Relaxed surfaces of CuIn17Sb6S36 (Pm)

Miller indices refer to the conventional cell with roughly a = 10.6 Å, b = 11.4 Å, c = 12.5 Å, beta = 114.3°. A slab's termination, or an adsorbate's site, needn't be the most stable one. Unless it was free, the lattice is the bulk crystal's, which may come from another functional.

A (101) slab (2 Cu, 34 In, 72 S and 12 Sb atoms), relaxed in r2SCAN with the first 57 atoms held:
120
Lattice="11.5433 0 0 0 19.6364 0 0 0 28.2825" pbc="T T F"
In 1.924 13.419 11.215
In 9.619 13.419 11.215
In 5.772 13.452 11.262
In 0 16.815 11.372
In 3.832 16.819 11.415
In 7.711 16.819 11.415
In 1.886 7.242 12.039
In 9.658 7.242 12.039
In 5.772 7.312 12.08
In 3.834 10.643 12.289
In 7.71 10.643 12.289
In 0 10.675 12.36
In 3.812 3.484 12.713
In 7.731 3.484 12.713
Cu 0 3.458 12.84
S 1.747 4.968 13.121
S 9.796 4.968 13.121
S 0 14.993 13.15
S 1.692 1.89 13.204
S 9.851 1.89 13.204
S 5.772 5.097 13.175
S 3.868 14.965 13.174
S 7.675 14.965 13.174
S 5.772 1.775 13.293
S 0 8.381 13.32
S 3.807 8.36 13.31
S 7.736 8.36 13.31
S 1.944 11.932 13.341
S 5.772 11.872 13.327
S 9.599 11.932 13.341
S 1.936 17.842 13.447
S 9.607 17.842 13.447
S 5.772 17.861 13.497
Sb 5.772 15.738 14.836
Sb 1.884 15.74 14.852
Sb 9.659 15.74 14.852
Sb 0 19.341 14.906
Sb 3.837 19.287 14.947
Sb 7.706 19.287 14.947
S 0 17.22 16.291
S 3.823 17.226 16.349
S 7.72 17.226 16.349
S 1.934 6.984 16.444
S 9.61 6.984 16.444
S 0 13.745 16.447
S 0 3.452 16.514
S 3.861 3.489 16.479
S 7.682 3.489 16.479
S 5.772 7.023 16.469
S 1.909 0.46 16.604
S 5.772 0.458 16.604
S 9.634 0.46 16.604
S 0 10.341 16.58
S 3.859 13.722 16.559
S 7.684 13.722 16.559
S 3.814 10.396 16.706
S 7.73 10.396 16.706
S 1.895 6.536 6.979
S 9.648 6.536 6.979
Sb 0 7.814 8.012
Sb 3.682 8.004 8.57
Sb 7.862 8.004 8.57
Sb 1.994 4.561 8.791
Sb 9.549 4.561 8.791
S 3.85 5.909 9.812
S 7.693 5.909 9.812
S 0 5.999 9.782
S 0 2.776 9.955
S 5.772 8.793 10.111
S 1.931 8.859 10.059
S 9.613 8.859 10.059
S 1.93 15.674 10.132
S 9.614 15.674 10.132
S 3.762 2.748 10.246
S 7.781 2.748 10.246
S 0 12.084 10.228
S 3.86 12.122 10.208
S 7.684 12.122 10.208
S 5.772 15.704 10.157
S 0 19.054 10.243
S 3.826 19.065 10.337
S 7.718 19.065 10.337
In 5.772 0.925 10.948
In 1.867 1.043 10.867
In 9.676 1.043 10.867
In 1.859 12.06 17.108
In 9.684 12.06 17.108
In 5.772 11.949 17.26
In 5.772 4.774 17.591
In 0 8.02 17.556
In 1.804 4.818 17.729
In 9.739 4.818 17.729
In 3.94 8.112 17.748
In 7.603 8.112 17.748
In 1.894 18.22 18.379
In 9.649 18.22 18.379
In 5.772 18.293 18.421
In 0 1.999 18.619
In 3.833 2.024 18.563
In 7.71 2.024 18.563
In 3.82 14.385 18.994
In 7.724 14.385 18.994
Cu 0 14.431 19.097
S 0 6.232 19.27
S 1.768 15.921 19.366
S 9.775 15.921 19.366
S 5.772 16.052 19.424
S 3.813 6.262 19.469
S 7.73 6.262 19.469
S 1.654 12.861 19.51
S 9.889 12.861 19.51
S 5.772 3.183 19.639
S 5.772 9.131 19.56
S 5.772 12.737 19.647
S 0 19.342 19.618
S 3.811 19.357 19.594
S 7.732 19.357 19.594
S 1.932 3.156 19.694
S 9.611 3.156 19.694
Sb 5.772 7.051 20.757

A (101) slab (2 Cu, 34 In, 72 S and 12 Sb atoms), relaxed in r2SCAN with the first 39 atoms held:
120
Lattice="11.5433 0 0 0 19.6364 0 0 0 26.7874" pbc="T T F"
In 1.924 13.419 11.215
In 9.619 13.419 11.215
In 5.772 13.452 11.262
In 0 16.815 11.372
In 3.832 16.819 11.415
In 7.711 16.819 11.415
In 1.886 7.242 12.039
In 9.658 7.242 12.039
In 5.772 7.312 12.08
In 3.834 10.643 12.289
In 7.71 10.643 12.289
In 0 10.675 12.36
In 3.812 3.484 12.713
In 7.731 3.484 12.713
Cu 0 3.458 12.84
S 1.747 4.968 13.121
S 9.796 4.968 13.121
S 0 14.993 13.15
S 1.692 1.89 13.204
S 9.851 1.89 13.204
S 5.772 5.097 13.175
S 3.868 14.965 13.174
S 7.675 14.965 13.174
S 5.772 1.775 13.293
S 0 8.381 13.32
S 3.807 8.36 13.31
S 7.736 8.36 13.31
S 1.944 11.932 13.341
S 5.772 11.872 13.327
S 9.599 11.932 13.341
S 1.936 17.842 13.447
S 9.607 17.842 13.447
S 5.772 17.861 13.497
Sb 5.772 15.738 14.836
Sb 1.884 15.74 14.852
Sb 9.659 15.74 14.852
Sb 0 19.341 14.906
Sb 3.837 19.287 14.947
Sb 7.706 19.287 14.947
S 1.865 6.804 6.884
S 9.678 6.804 6.884
S 5.772 6.744 7.018
Sb 1.436 4.633 8.057
Sb 10.108 4.633 8.057
Sb 0 8.09 8.158
Sb 3.862 8.12 8.488
Sb 7.681 8.12 8.488
Sb 5.772 4.933 8.657
S 0 5.991 9.649
S 3.906 6.084 9.878
S 7.637 6.084 9.878
S 0 2.783 10.022
S 1.898 8.801 10.124
S 9.645 8.801 10.124
S 1.928 15.671 10.143
S 9.615 15.671 10.143
S 5.772 9.009 10.177
S 0 12.09 10.232
S 3.852 12.138 10.213
S 7.692 12.138 10.213
S 5.772 15.703 10.166
S 3.869 2.768 10.273
S 7.674 2.768 10.273
S 0 19.059 10.286
S 3.824 19.079 10.381
S 7.72 19.079 10.381
In 1.875 1.108 10.79
In 9.669 1.108 10.79
In 5.772 1.034 10.892
S 1.946 6.803 16.154
S 5.772 6.849 16.197
S 9.597 6.803 16.154
S 0 17.2 16.234
S 3.812 17.203 16.291
S 7.732 17.203 16.291
S 1.897 0.472 16.536
S 5.772 0.46 16.536
S 9.646 0.472 16.536
S 3.856 13.642 16.579
S 7.687 13.642 16.579
S 0 13.756 16.561
S 0 10.347 16.702
S 3.807 10.352 17.018
S 7.736 10.352 17.018
S 0 3.617 17.137
S 3.844 3.611 17.116
S 7.699 3.611 17.116
In 0 7.914 17.189
In 1.855 12.043 17.208
In 9.688 12.043 17.208
In 3.839 7.908 17.292
In 7.704 7.908 17.292
In 5.772 11.945 17.356
In 1.919 5.064 18.256
In 5.772 5.05 18.256
In 9.624 5.064 18.256
In 1.882 18.341 18.372
In 9.661 18.341 18.372
In 5.772 18.415 18.423
In 3.824 14.454 18.98
In 7.719 14.454 18.98
Cu 0 14.524 19.074
In 0 2.219 19.211
In 3.828 2.211 19.191
In 7.715 2.211 19.191
S 3.843 6.511 19.347
S 7.7 6.511 19.347
S 0 6.583 19.293
S 1.775 16.015 19.309
S 9.769 16.015 19.309
S 5.772 16.132 19.343
S 1.646 12.973 19.567
S 9.897 12.973 19.567
S 5.772 12.83 19.712
S 0 19.404 19.688
S 3.804 19.386 19.666
S 7.74 19.386 19.666
S 1.923 3.315 20.306
S 5.772 3.265 20.291
S 9.621 3.315 20.306

A (100) slab (2 Cu, 34 In, 72 S and 12 Sb atoms), relaxed in r2SCAN with the first 63 atoms held:
120
Lattice="11.5433 0 0 0 12.6139 0 0 0 33.8405" pbc="T T F"
S 1.936 5.529 12.3
S 9.607 5.529 12.3
S 5.772 5.571 12.335
S 0 11.606 12.35
S 3.861 11.621 12.301
S 7.682 11.621 12.301
In 1.924 0.582 12.565
In 5.772 0.634 12.59
In 9.619 0.582 12.565
Sb 0 7.555 12.82
Sb 3.837 7.529 12.882
Sb 7.706 7.529 12.882
S 0 2.91 13.46
S 3.868 2.898 13.495
S 7.675 2.898 13.495
S 1.909 9.056 13.917
S 5.772 9.054 13.918
S 9.634 9.056 13.917
Sb 1.884 4.405 14.565
Sb 5.772 4.395 14.552
Sb 9.659 4.405 14.565
In 3.834 11.322 14.878
In 7.71 11.322 14.878
In 0 11.385 14.923
S 1.944 0.35 15.149
S 9.599 0.35 15.149
S 0 6.405 15.077
S 3.823 6.439 15.124
S 7.72 6.439 15.124
S 5.772 0.291 15.167
In 1.886 8.248 16.353
In 9.658 8.248 16.353
In 5.772 8.329 16.354
S 0 3.468 16.941
S 0 9.874 16.897
S 3.807 9.85 16.899
S 7.736 9.85 16.899
S 3.859 3.504 17.049
S 7.684 3.504 17.049
In 1.847 2.305 18.278
In 9.697 2.305 18.278
In 5.772 2.282 18.42
S 1.747 6.814 18.423
S 9.796 6.814 18.423
S 5.772 6.953 18.406
S 0 0.582 18.751
S 3.814 0.692 18.832
S 7.73 0.692 18.832
In 3.812 5.324 18.807
In 7.731 5.324 18.807
Cu 0 5.364 18.931
S 1.692 4.186 20.027
S 9.851 4.186 20.027
S 5.772 4.13 20.161
S 1.934 10.216 20.303
S 9.61 10.216 20.303
S 5.772 10.263 20.305
In 0 11.801 20.783
In 3.832 11.826 20.817
In 7.711 11.826 20.817
S 1.936 1.11 22.071
S 9.607 1.11 22.071
S 5.772 1.152 22.106
S 0 7.648 6.961
S 3.84 7.67 7.006
S 7.703 7.67 7.006
S 5.772 11.365 7.679
Cu 0 9.404 8.285
In 1.897 6.641 8.367
In 9.646 6.641 8.367
In 4.142 9.715 8.395
In 7.401 9.715 8.395
In 5.772 6.617 8.482
S 0 4.954 8.967
S 3.836 4.993 8.999
S 7.707 4.993 8.999
S 1.837 10.122 9.422
S 9.706 10.122 9.422
S 5.772 8.58 10.098
S 1.905 8.275 10.375
S 9.638 8.275 10.375
S 1.934 1.988 10.53
S 5.772 2.018 10.529
S 9.609 1.988 10.53
In 0 3.58 10.981
In 3.846 3.603 11.015
In 7.698 3.603 11.015
Sb 0 3.367 21.717
S 3.833 6.967 21.66
S 7.711 6.967 21.66
S 0 6.99 21.954
In 5.772 8.443 21.988
In 1.96 8.508 22.041
In 9.584 8.508 22.041
Sb 3.789 3.133 22.516
Sb 7.755 3.133 22.516
S 0 11.063 23.302
S 3.818 11.129 23.348
S 7.725 11.129 23.348
S 5.772 4.732 23.472
S 2.02 4.72 23.59
S 9.524 4.72 23.59
Sb 1.943 12.507 24.209
Sb 9.601 12.507 24.209
Sb 5.772 0.132 24.344
In 3.808 6.578 24.37
In 7.735 6.578 24.37
In 0 7.075 24.53
S 5.772 8.198 24.563
S 2.073 8.447 24.612
S 9.47 8.447 24.612
S 3.915 2.039 24.946
S 7.628 2.039 24.946
In 5.772 3.808 25.781
In 1.731 3.998 25.972
In 9.812 3.998 25.972
S 0 2.227 26.167
S 0 5.784 26.631
S 3.84 5.182 26.709
S 7.704 5.182 26.709

A (20-1) slab (3 Cu, 51 In, 108 S and 18 Sb atoms), relaxed in r2SCAN with the first 60 atoms held:
180
Lattice="11.5433 0 0 0 22.989 0 0 0 28.4673" pbc="T T F"
S 1.944 7.157 12.531
S 9.599 7.157 12.531
S 5.772 7.111 12.573
Sb 0 1.272 12.722
S 1.747 14.4 12.748
S 9.796 14.4 12.748
S 5.772 14.518 12.674
Sb 3.837 1.274 12.79
Sb 7.706 1.274 12.79
S 0 10.741 12.828
In 0 19.917 12.764
In 3.832 19.954 12.784
In 7.711 19.954 12.784
S 3.859 10.82 12.911
S 7.684 10.82 12.911
In 0 5.632 12.998
In 3.834 5.556 12.984
In 7.71 5.556 12.984
S 1.934 18.278 13.003
S 5.772 18.322 12.985
S 9.61 18.278 13.003
S 1.909 3.096 13.077
S 5.772 3.095 13.079
S 9.634 3.096 13.077
S 1.936 22.205 13.113
S 9.607 22.205 13.113
S 5.772 22.257 13.126
In 3.812 13.214 13.729
In 7.731 13.214 13.729
Cu 0 13.303 13.823
In 1.847 10.256 14.533
In 9.697 10.256 14.533
In 5.772 10.296 14.671
S 0 1.189 15.254
S 3.823 1.24 15.282
S 7.72 1.24 15.282
S 1.692 12.702 15.317
S 9.851 12.702 15.317
S 0 20.328 15.276
S 3.868 20.332 15.312
S 7.675 20.332 15.312
S 0 5.103 15.427
S 3.807 5.083 15.439
S 7.736 5.083 15.439
S 5.772 12.709 15.462
In 1.924 17.84 15.455
In 9.619 17.84 15.455
In 5.772 17.898 15.455
In 1.886 3.4 15.626
In 9.658 3.4 15.626
In 5.772 3.474 15.592
Sb 5.772 22.136 15.633
Sb 1.884 22.151 15.64
Sb 9.659 22.151 15.64
S 0 8.898 15.693
S 3.814 9.032 15.72
S 7.73 9.032 15.72
S 0 16.309 15.936
S 3.861 16.302 15.886
S 7.682 16.302 15.886
S 5.772 2.982 6.634
S 0 22.255 7.094
S 3.855 22.255 7.115
S 7.689 22.255 7.115
Sb 0 13.237 7.357
Sb 3.812 13.246 7.352
Sb 7.731 13.246 7.352
S 5.772 14.852 7.522
S 1.933 19.046 7.478
S 9.611 19.046 7.478
S 5.772 19.072 7.499
S 1.897 14.868 7.62
S 9.646 14.868 7.62
S 1.941 6.924 7.695
S 9.603 6.924 7.695
S 5.772 6.982 7.684
S 1.933 10.487 7.667
S 5.772 10.536 7.677
S 9.61 10.487 7.667
Cu 0 1.354 7.824
In 0 8.635 7.781
In 4.152 1.653 7.872
In 7.391 1.653 7.872
In 3.841 8.668 7.851
In 7.702 8.668 7.851
In 1.894 21.657 8.605
In 9.649 21.657 8.605
S 1.869 2.281 8.688
S 9.675 2.281 8.688
In 5.772 21.618 8.696
In 0 18.496 8.856
In 3.844 18.505 8.88
In 7.699 18.505 8.88
S 5.772 0.993 9.772
S 0 12.795 9.754
S 3.849 12.89 9.763
S 7.694 12.89 9.763
S 1.937 0.775 10.14
S 9.607 0.775 10.14
In 1.935 6.208 10.11
In 9.609 6.208 10.11
In 5.772 6.28 10.122
In 5.772 14.958 10.212
S 0 8.893 10.257
S 3.866 8.915 10.328
S 7.678 8.915 10.328
Sb 1.87 10.698 10.319
Sb 5.772 10.706 10.26
Sb 9.674 10.698 10.319
S 0 20.527 10.348
S 3.841 20.566 10.346
S 7.703 20.566 10.346
In 1.944 15.003 10.366
In 9.6 15.003 10.366
S 0 16.596 10.399
S 3.874 16.599 10.412
S 7.669 16.599 10.412
S 3.874 4.728 10.504
S 7.67 4.728 10.504
S 0 4.736 10.558
Sb 0 12.642 17.323
S 2.01 18.746 17.867
S 9.534 18.746 17.867
S 5.772 2.854 17.995
S 1.97 6.797 17.998
S 9.573 6.797 17.998
S 5.772 6.886 18.038
S 5.772 18.661 17.98
S 0 22.597 17.959
S 1.775 2.82 18.073
S 9.769 2.82 18.073
Sb 3.795 12.683 18.059
Sb 7.748 12.683 18.059
S 1.874 14.398 18.136
S 9.669 14.398 18.136
S 5.772 14.476 18.072
In 0 8.305 18.155
In 3.819 8.469 18.186
In 7.724 8.469 18.186
In 0 17.373 18.286
S 3.875 22.483 18.347
S 7.668 22.483 18.347
In 3.846 17.149 18.355
In 7.697 17.149 18.355
S 1.922 10.538 18.575
S 5.772 10.489 18.584
S 9.621 10.538 18.575
Cu 0 1.591 19.335
S 0 21.035 19.332
In 5.772 4.893 19.486
In 3.824 1.744 19.638
In 7.72 1.744 19.638
In 1.828 4.847 19.587
In 9.715 4.847 19.587
In 5.772 21.604 20.244
In 2.3 21.796 20.239
In 9.243 21.796 20.239
In 5.772 14.645 20.53
S 3.878 12.752 20.648
S 7.665 12.752 20.648
In 1.748 14.732 20.62
In 9.795 14.732 20.62
S 0 16.635 20.62
S 3.796 16.284 20.743
S 7.748 16.284 20.743
S 3.849 4.27 20.844
S 7.694 4.27 20.844
S 0 8.639 20.83
S 1.695 1.125 20.917
S 9.848 1.125 20.917
S 3.808 8.684 20.887
S 7.735 8.684 20.887
Sb 1.903 10.338 21.007
Sb 9.64 10.338 21.007
Sb 5.772 10.418 21.014
S 5.772 1.032 21.134
S 0 5.061 21.119
S 3.872 20.301 21.25
S 7.671 20.301 21.25
S 0 13.209 21.545

A (102) slab (3 Cu, 51 In, 108 S and 18 Sb atoms), relaxed in r2SCAN with the first 66 atoms held:
180
Lattice="11.5433 0 0 0 29.0184 0 0 0 27.3115" pbc="T T F"
S 0 2.298 11.417
S 3.868 2.265 11.435
S 7.675 2.265 11.435
S 1.909 16.38 11.647
S 5.772 16.378 11.646
S 9.634 16.38 11.647
S 0 19.321 12.205
S 3.861 19.364 12.179
S 7.682 19.364 12.179
S 1.936 5.015 12.323
S 9.607 5.015 12.323
S 5.772 5.022 12.377
In 3.812 10.328 12.748
In 7.731 10.328 12.748
S 5.772 8.533 12.945
S 1.692 8.665 12.884
S 9.851 8.665 12.884
Cu 0 10.275 12.867
In 1.886 14.142 12.904
In 9.658 14.142 12.904
S 1.934 22.784 12.901
S 5.772 22.817 12.935
S 9.61 22.784 12.901
In 5.772 14.202 12.959
Sb 1.884 2.659 13.241
Sb 5.772 2.66 13.224
Sb 9.659 2.659 13.241
In 1.924 20.351 13.436
In 9.619 20.351 13.436
S 1.747 11.688 13.468
S 9.796 11.688 13.468
S 5.772 11.802 13.549
In 5.772 20.373 13.489
S 0 26.032 13.76
In 3.834 17.408 13.883
In 7.71 17.408 13.883
S 3.814 26.059 13.895
S 7.73 26.059 13.895
In 0 17.424 13.959
Sb 3.837 6.101 14.101
Sb 7.706 6.101 14.101
Sb 0 6.163 14.073
In 0 23.633 14.323
S 0 0.366 14.367
S 0 14.977 14.401
S 3.807 14.959 14.386
S 7.736 14.959 14.386
In 3.832 23.628 14.366
In 7.711 23.628 14.366
S 3.859 0.32 14.471
S 7.684 0.32 14.471
In 1.847 27.624 14.571
In 9.697 27.624 14.571
In 5.772 27.511 14.661
S 0 3.792 14.966
S 3.823 3.786 15.024
S 7.72 3.786 15.024
S 1.944 18.439 15.189
S 5.772 18.384 15.163
S 9.599 18.439 15.189
S 3.868 21.437 15.683
S 7.675 21.437 15.683
S 0 21.469 15.665
S 1.909 6.533 15.894
S 5.772 6.531 15.893
S 9.634 6.533 15.894
S 0.042 12.375 6.931
S 5.078 25.047 7.097
S 3.171 25.817 7.44
S 2.061 15.275 7.889
S 9.558 14.903 7.954
S 2.017 21.815 8.017
S 3.902 0.214 8.113
S 5.766 14.931 8.061
S 7.725 0.042 8.248
S 11.532 0.007 8.252
S 5.293 18.447 8.388
Sb 1.824 12.878 8.532
S 9.128 18.248 8.549
S 1.934 3.577 8.668
S 5.796 3.622 8.701
S 9.624 3.582 8.667
Sb 10.001 12.594 8.779
S 1.369 18.644 8.88
In 3.536 20.097 8.891
In 2.24 23.983 8.954
Cu 10.909 19.565 9.061
In 7.337 19.799 9.175
S 9.528 21.313 9.157
In 5.641 23.932 9.241
Sb 5.821 12.808 9.332
In 1.958 1.182 9.371
In 9.637 1.214 9.425
S 11.492 24.976 9.424
In 5.772 1.22 9.456
S 0.006 6.861 9.509
Sb 0.457 16.363 9.497
S 3.817 6.901 9.629
S 7.73 6.9 9.626
Sb 8.067 15.979 9.601
Sb 4.199 16.109 9.669
S 5.6 21.536 9.724
In 3.786 27.19 9.679
S 11.514 10.19 10.029
In 0.018 4.484 10.091
In 3.845 4.477 10.114
In 7.726 4.486 10.124
S 7.757 24.916 10.09
In 7.696 27.385 10.114
S 3.856 10.183 10.217
S 7.657 10.16 10.218
In 11.539 27.351 10.156
In 1.845 8.476 10.337
In 9.69 8.458 10.34
In 9.734 23.421 10.258
In 5.765 8.365 10.43
S 0.238 13.554 10.368
S 3.962 13.675 10.739
S 3.82 24.801 10.7
S 7.674 13.584 10.817
S 2.031 28.224 11.177
S 5.637 28.173 11.153
S 9.616 28.279 11.368
S 1.917 24.199 16.538
S 5.647 24.172 16.63
S 1.929 12.695 16.754
S 9.506 12.722 16.766
S 5.728 12.821 16.809
S 3.906 9.391 16.929
S 7.579 9.396 16.931
In 11.495 14.045 16.884
In 3.806 0.522 16.969
In 7.73 0.517 16.978
S 9.326 24.404 16.979
Cu 0.016 0.473 17.09
S 9.89 27.849 17.126
S 1.726 27.869 17.133
In 1.865 4.385 17.231
In 5.755 4.407 17.234
In 9.641 4.374 17.221
S 11.504 9.67 17.225
S 5.781 27.707 17.2
S 1.756 1.907 17.691
S 9.781 1.884 17.683
Sb 5.36 21.712 17.659
Sb 1.534 21.869 17.699
S 5.767 1.979 17.79
Sb 9.158 21.613 17.833
In 5.888 17.748 17.959
In 2.101 17.908 17.969
In 9.828 17.867 17.967
Sb 3.79 25.022 18.003
In 3.788 13.642 18.061
In 7.636 13.672 18.077
S 0.091 16.129 18.132
In 2.118 10.473 18.31
In 9.351 10.493 18.314
S 3.871 16.117 18.258
S 7.791 16.156 18.29
In 5.737 10.609 18.426
S 0.244 19.412 18.608
S 4.144 19.384 18.611
S 7.984 19.402 18.589
Sb 11.178 25.248 18.556
S 3.812 5.071 18.734
S 7.702 5.073 18.73
In 3.848 7.561 18.669
In 7.641 7.565 18.669
S 11.52 5.149 18.757
In 11.506 7.644 18.761
Sb 7.74 25.005 18.847
S 3.817 22.921 19.285
S 11.531 22.904 19.354
S 7.603 22.621 19.49
S 3.716 11.847 19.779
S 7.739 11.861 19.782
S 5.743 8.444 20.006
S 1.944 8.452 20.016
S 9.535 8.469 20.022
S 9.574 25.663 20.341

A (102) slab (3 Cu, 51 In, 108 S and 18 Sb atoms), relaxed in r2SCAN with the first 66 atoms held:
180
Lattice="11.5433 0 0 0 29.0184 0 0 0 27.3115" pbc="T T F"
S 0 2.298 11.417
S 3.868 2.265 11.435
S 7.675 2.265 11.435
S 1.909 16.38 11.647
S 5.772 16.378 11.646
S 9.634 16.38 11.647
S 0 19.321 12.205
S 3.861 19.364 12.179
S 7.682 19.364 12.179
S 1.936 5.015 12.323
S 9.607 5.015 12.323
S 5.772 5.022 12.377
In 3.812 10.328 12.748
In 7.731 10.328 12.748
S 5.772 8.533 12.945
S 1.692 8.665 12.884
S 9.851 8.665 12.884
Cu 0 10.275 12.867
In 1.886 14.142 12.904
In 9.658 14.142 12.904
S 1.934 22.784 12.901
S 5.772 22.817 12.935
S 9.61 22.784 12.901
In 5.772 14.202 12.959
Sb 1.884 2.659 13.241
Sb 5.772 2.66 13.224
Sb 9.659 2.659 13.241
In 1.924 20.351 13.436
In 9.619 20.351 13.436
S 1.747 11.688 13.468
S 9.796 11.688 13.468
S 5.772 11.802 13.549
In 5.772 20.373 13.489
S 0 26.032 13.76
In 3.834 17.408 13.883
In 7.71 17.408 13.883
S 3.814 26.059 13.895
S 7.73 26.059 13.895
In 0 17.424 13.959
Sb 3.837 6.101 14.101
Sb 7.706 6.101 14.101
Sb 0 6.163 14.073
In 0 23.633 14.323
S 0 0.366 14.367
S 0 14.977 14.401
S 3.807 14.959 14.386
S 7.736 14.959 14.386
In 3.832 23.628 14.366
In 7.711 23.628 14.366
S 3.859 0.32 14.471
S 7.684 0.32 14.471
In 1.847 27.624 14.571
In 9.697 27.624 14.571
In 5.772 27.511 14.661
S 0 3.792 14.966
S 3.823 3.786 15.024
S 7.72 3.786 15.024
S 1.944 18.439 15.189
S 5.772 18.384 15.163
S 9.599 18.439 15.189
S 3.868 21.437 15.683
S 7.675 21.437 15.683
S 0 21.469 15.665
S 1.909 6.533 15.894
S 5.772 6.531 15.893
S 9.634 6.533 15.894
S 0.036 12.342 6.934
S 4.811 24.983 7.056
S 2.922 25.64 7.636
S 2.057 15.211 7.901
S 9.581 14.886 7.964
S 3.889 0.155 8.13
S 5.796 14.927 8.066
S 7.723 0.063 8.266
S 11.517 29.008 8.321
Sb 1.814 12.818 8.549
S 5.411 18.412 8.588
S 1.936 3.567 8.67
S 5.789 3.615 8.703
S 9.621 3.601 8.671
S 9.369 18.325 8.739
S 1.425 18.508 8.719
Sb 10.006 12.548 8.791
Cu 11.191 19.84 9.098
S 9.584 21.422 9.113
S 1.755 21.577 9.08
In 5.701 23.977 9.144
Sb 5.842 12.79 9.325
In 7.485 19.809 9.256
In 3.596 19.932 9.264
In 1.961 1.178 9.392
In 2.253 23.904 9.397
S 7.953 25.013 9.389
In 5.762 1.212 9.462
In 9.618 1.239 9.451
S 0.007 6.867 9.507
Sb 0.435 16.294 9.485
S 3.816 6.9 9.623
S 7.724 6.908 9.617
Sb 8.1 15.988 9.594
S 5.704 21.571 9.576
Sb 4.213 16.069 9.678
In 3.765 27.175 9.722
S 0.016 24.984 9.761
S 11.503 10.191 10.018
In 0.02 4.489 10.095
In 3.842 4.478 10.118
In 7.718 4.492 10.132
In 7.688 27.376 10.119
S 3.856 10.181 10.213
S 7.651 10.174 10.218
In 1.845 8.47 10.347
In 9.686 23.479 10.335
In 11.527 27.403 10.277
In 5.761 8.365 10.431
In 9.686 8.452 10.351
S 0.233 13.526 10.38
S 3.981 13.648 10.736
S 7.694 13.627 10.786
S 4.075 24.85 10.806
S 2.053 28.244 11.241
S 5.649 28.174 11.173
S 9.564 28.282 11.429
S 1.92 24.208 16.524
S 5.643 24.178 16.615
S 1.934 12.707 16.761
S 9.504 12.733 16.773
S 5.727 12.836 16.819
S 3.906 9.402 16.931
S 7.577 9.407 16.932
In 11.496 14.049 16.889
S 9.319 24.379 16.943
In 3.799 0.53 16.969
In 7.728 0.529 16.979
Cu 0.02 0.46 17.076
S 1.756 27.848 17.129
S 9.877 27.819 17.121
In 1.866 4.385 17.243
In 5.752 4.412 17.243
In 9.632 4.372 17.231
S 11.504 9.68 17.223
S 5.785 27.708 17.198
S 1.758 1.913 17.686
S 9.774 1.885 17.674
Sb 5.365 21.729 17.66
Sb 1.539 21.903 17.713
S 5.762 1.981 17.791
Sb 9.176 21.645 17.835
In 5.895 17.76 18.018
In 2.1 17.914 18.004
In 9.824 17.876 18
Sb 3.788 25.056 17.982
In 3.788 13.648 18.078
In 7.637 13.674 18.092
S 0.092 16.139 18.131
In 2.117 10.48 18.312
In 9.352 10.497 18.317
S 3.873 16.127 18.273
S 7.795 16.159 18.31
In 5.736 10.615 18.431
Sb 11.159 25.32 18.49
S 0.24 19.424 18.618
S 4.14 19.4 18.622
S 7.976 19.415 18.592
S 3.812 5.083 18.741
S 7.697 5.084 18.737
In 3.848 7.57 18.67
In 7.637 7.573 18.669
S 11.516 5.155 18.759
In 11.504 7.649 18.755
Sb 7.737 25.034 18.807
S 3.808 22.944 19.27
S 11.521 22.954 19.324
S 7.602 22.653 19.477
S 3.715 11.85 19.789
S 7.739 11.862 19.791
S 1.941 8.46 20.014
S 5.742 8.456 20.008
S 9.536 8.475 20.02
S 9.571 25.698 20.298
